Relaxed surfaces of Ta2O5 (Fm-3m)

Miller indices refer to the conventional cell with roughly a = 12.3 Å. A slab's termination, or an adsorbate's site, needn't be the most stable one. Unless it was free, the lattice is the bulk crystal's, which may come from another functional.

A (100) slab (40 O and 16 Ta atoms), relaxed in r2SCAN:
56
Lattice="8.6014 0 0 0 8.6014 0 0 0 25.2429" pbc="T T F"
O 3.661 0.133 6.866
O 0.212 3.614 6.889
O 5.959 5.928 7.212
O 5.948 2.928 7.331
O 3.001 5.862 7.307
O 3.049 2.974 7.439
Ta 4.599 1.708 7.739
Ta 1.815 4.437 7.709
Ta 7.315 4.606 7.708
Ta 4.562 7.227 7.684
O 5.751 0.083 8.033
O 0.147 5.734 8.011
O 7.093 4.259 9.549
O 4.185 7.079 9.526
O 4.301 1.705 9.597
O 1.715 4.194 9.573
Ta 6.995 4.426 11.447
Ta 4.195 6.999 11.431
Ta 4.425 1.664 11.495
Ta 1.661 4.2 11.474
O 5.725 5.801 11.53
O 0.026 3.034 11.645
O 2.854 5.713 11.631
O 3.036 0.024 11.651
O 5.59 0.015 11.686
O 2.945 2.872 11.728
O 5.786 2.933 11.653
O 0.027 5.589 11.689
O 4.296 1.271 13.547
O 1.377 1.433 13.463
O 7.138 1.372 13.538
O 1.286 4.281 13.54
O 7.334 4.29 13.506
O 4.295 7.318 13.503
O 1.468 7.194 13.561
Ta 2.661 0.105 13.718
Ta 8.499 2.64 13.697
O 7.199 7.105 13.662
Ta 5.929 8.48 13.745
Ta 0.127 5.907 13.761
O 5.83 0.045 15.643
O 2.607 0.111 15.619
O 0.021 2.6 15.595
O 0.137 5.827 15.666
O 7.173 4.222 17.159
O 4.175 7.173 17.181
Ta 8.324 2.597 17.453
Ta 8.361 5.679 17.508
Ta 5.609 8.301 17.484
Ta 2.507 8.47 17.483
O 1.273 1.331 17.753
O 6.975 1.377 17.86
O 1.321 7.044 17.885
O 6.964 6.978 17.98
O 4.11 0.691 18.303
O 0.661 4.172 18.326

A (100) slab (40 O and 16 Ta atoms), relaxed in r2SCAN:
56
Lattice="8.6014 0 0 0 8.6014 0 0 0 27.0642" pbc="T T F"
O 8.561 3.103 7.291
O 3.103 8.561 7.291
Ta 2.757 0.054 8.965
Ta 0.054 2.757 8.965
O 1.475 1.475 9.153
O 7.174 1.465 9.286
O 1.465 7.174 9.286
O 7.208 7.208 9.275
O 4.367 1.216 9.594
O 1.216 4.367 9.594
O 7.318 4.394 9.612
O 4.394 7.318 9.612
Ta 6.009 0.066 9.675
Ta 0.066 6.009 9.675
O 5.764 0.044 11.502
O 2.761 2.761 11.5
O 5.596 2.825 11.463
O 8.525 3.099 11.524
Ta 6.828 4.171 11.522
O 2.825 5.596 11.463
O 5.727 5.727 11.484
O 0.044 5.764 11.502
Ta 4.171 6.828 11.522
O 3.099 8.525 11.524
Ta 4.145 1.516 11.748
Ta 1.516 4.145 11.748
O 7.065 4.329 13.466
O 4.329 7.065 13.466
O 4.272 1.537 13.599
O 1.537 4.272 13.599
Ta 7.085 4.456 15.317
Ta 4.456 7.085 15.317
O 5.502 0.077 15.54
Ta 4.43 1.774 15.542
Ta 1.774 4.43 15.542
O 0.077 5.502 15.54
O 8.557 2.837 15.563
O 2.875 2.875 15.581
O 5.776 3.006 15.601
O 3.006 5.776 15.601
O 5.84 5.84 15.564
O 2.837 8.557 15.563
Ta 8.535 2.592 17.39
Ta 2.592 8.535 17.39
O 4.207 1.283 17.453
O 1.283 4.207 17.453
O 7.386 4.235 17.471
O 4.235 7.386 17.471
O 1.393 1.393 17.79
O 7.136 1.427 17.778
O 1.427 7.136 17.778
O 7.126 7.126 17.912
Ta 8.547 5.844 18.1
Ta 5.844 8.547 18.1
O 5.498 0.04 19.773
O 0.04 5.498 19.773

A (311) slab (60 O and 24 Ta atoms), relaxed in r2SCAN:
84
Lattice="8.6014 0 0 -4.3007 14.2638 0 0 0 27.9479" pbc="T T F"
Ta 0 6.532 7.739
O 4.301 8.266 7.723
O -1.48 7.553 7.844
O 1.48 7.553 7.844
O -1.44 10.17 8.768
O 1.44 10.17 8.768
Ta 2.829 8.909 8.87
Ta 5.772 8.909 8.87
O 0 5.345 9.04
O 4.301 9.986 9.481
Ta 0 11.077 9.857
O -1.214 12.514 10.186
O 1.214 12.514 10.186
O 2.73 7.861 10.34
O 5.872 7.861 10.34
O 1.392 3.058 10.527
O 7.21 3.058 10.527
Ta 0 4.225 11.05
Ta 0 13.711 11.203
O 2.902 0.763 11.307
O 5.7 0.763 11.307
O -1.366 5.69 11.482
O 1.366 5.69 11.482
O 0 10.205 11.457
O 4.301 5.729 11.636
O 0 0.942 11.783
Ta 1.634 1.89 12.139
Ta 6.967 1.89 12.139
Ta 2.597 6.877 12.096
Ta 6.004 6.877 12.096
O 0 3.335 12.698
O 2.887 3.37 12.716
O 5.714 3.37 12.716
O 4.301 8.057 12.793
O -1.435 8.224 12.772
O 1.435 8.224 12.772
O 0 12.937 12.84
Ta 4.301 4.408 13.209
Ta 0 9.341 13.276
O 2.998 6.086 13.855
O 5.603 6.086 13.855
O 1.739 1.297 13.974
O 6.862 1.297 13.974
O -1.303 10.771 14.093
O 1.303 10.771 14.093
Ta 4.301 7.516 14.672
Ta 0 12.45 14.739
O 4.301 3.92 15.108
O 2.866 8.633 15.176
O 5.735 8.633 15.176
O 0 8.801 15.155
O -1.414 13.487 15.232
O 1.414 13.487 15.232
O 4.301 13.522 15.25
Ta 1.634 0.704 15.809
Ta 6.967 0.704 15.809
Ta -1.703 9.98 15.852
Ta 1.703 9.98 15.852
O 0 1.651 16.164
O 0 11.128 16.312
O 4.301 6.652 16.491
O -2.935 11.167 16.466
O 2.935 11.167 16.466
O 2.902 1.83 16.641
O 5.7 1.83 16.641
Ta 4.301 3.146 16.745
Ta 4.301 12.633 16.898
O -2.909 13.799 17.421
O 2.909 13.799 17.421
O -1.571 8.996 17.608
O 1.571 8.996 17.608
O 3.087 4.343 17.762
O 5.515 4.343 17.762
Ta 4.301 5.78 18.091
O 0 6.871 18.467
O 4.301 11.512 18.908
Ta -1.472 7.948 19.077
Ta 1.472 7.948 19.077
O 2.86 6.687 19.18
O 5.741 6.687 19.18
O 2.821 9.305 20.104
O 5.781 9.305 20.104
O 0 8.592 20.225
Ta 4.301 10.326 20.209

A (210) slab (80 O and 32 Ta atoms), relaxed in r2SCAN:
112
Lattice="12.1642 0 0 -6.0821 13.6 0 0 0 24.9655" pbc="T T F"
O -2.205 6.36 7.312
O 2.205 6.36 7.312
O -3.375 11.827 7.362
O 3.375 11.827 7.362
O 4.114 1.642 7.539
O 8.05 1.642 7.539
O 0 11.676 7.581
O 6.082 3.676 8.087
O 6.082 12.781 8.103
Ta -1.767 11.474 8.288
Ta 1.767 11.474 8.288
Ta 4.235 3.16 8.374
Ta 7.929 3.16 8.374
O 2.277 3.664 8.46
O 9.887 3.664 8.46
Ta -1.921 5.631 8.844
Ta 1.921 5.631 8.844
Ta -4.289 12.875 8.761
Ta 4.289 12.875 8.761
O 0 5.487 8.976
O 1.85 1.025 9.244
O 10.314 1.025 9.244
O -1.917 9.96 9.323
O 1.917 9.96 9.323
O 3.972 5.304 9.405
O 8.192 5.304 9.405
O -2.189 12.771 9.428
O 2.189 12.771 9.428
O -2.008 7.231 10.097
O 2.008 7.231 10.097
O 4.016 2.723 10.223
O 8.148 2.723 10.223
O 0 2.828 10.248
O -4.529 11.768 10.219
O 4.529 11.768 10.219
Ta 1.866 2.636 10.44
Ta 10.299 2.636 10.44
Ta -1.885 8.815 10.968
Ta 1.885 8.815 10.968
O 2.186 4.406 11.056
O 9.979 4.406 11.056
O 6.082 4.517 11.106
O 0 9.015 11.142
Ta 4.189 4.714 11.2
Ta 7.975 4.714 11.2
O -3.945 9.127 11.228
O 3.945 9.127 11.228
O 1.968 1.729 12.034
O 10.197 1.729 12.034
Ta -4.221 11.016 11.991
Ta 4.221 11.016 11.991
O 4.053 6.381 12.092
O 8.111 6.381 12.092
O -2.172 10.774 12.101
O 2.172 10.774 12.101
O 6.082 10.825 12.275
O 6.082 8.215 12.69
O 4.115 3.711 12.932
O 8.05 3.711 12.932
O -2.172 8.266 12.864
O 2.172 8.266 12.864
O -4.053 12.659 12.874
O 4.053 12.659 12.874
Ta 4.221 8.024 12.974
Ta 7.944 8.024 12.974
O -3.945 9.913 13.737
O 3.945 9.913 13.737
Ta 1.893 0.726 13.765
Ta 10.272 0.726 13.765
O 0 10.025 13.823
O 0 0.923 13.859
O 3.897 1.034 13.909
O 8.268 1.034 13.909
Ta -1.885 10.225 13.998
Ta 1.885 10.225 13.998
Ta 4.216 2.804 14.525
Ta 7.948 2.804 14.525
O 6.082 2.612 14.718
O 2.066 2.717 14.742
O 10.098 2.717 14.742
O 4.529 7.272 14.747
O 7.635 7.272 14.747
O -2.008 11.809 14.869
O 2.008 11.809 14.869
O -2.189 6.269 15.538
O 2.189 6.269 15.538
O 2.11 0.136 15.56
O 10.054 0.136 15.56
O -1.917 9.08 15.642
O 1.917 9.08 15.642
O 4.232 4.415 15.722
O 7.932 4.415 15.722
O 0 13.553 15.989
Ta -1.921 13.409 16.122
Ta 1.921 13.409 16.122
Ta 4.289 6.165 16.204
Ta 7.875 6.165 16.204
O 3.805 1.776 16.506
O 8.36 1.776 16.506
Ta 1.847 2.28 16.592
Ta 10.317 2.28 16.592
Ta -1.767 7.566 16.677
Ta 1.767 7.566 16.677
O 0 1.764 16.878
O 6.082 6.259 16.863
O 1.968 3.798 17.426
O 10.196 3.798 17.426
O 0 7.364 17.384
O 3.375 7.213 17.603
O 8.789 7.213 17.603
O -2.205 12.68 17.653
O 2.205 12.68 17.653
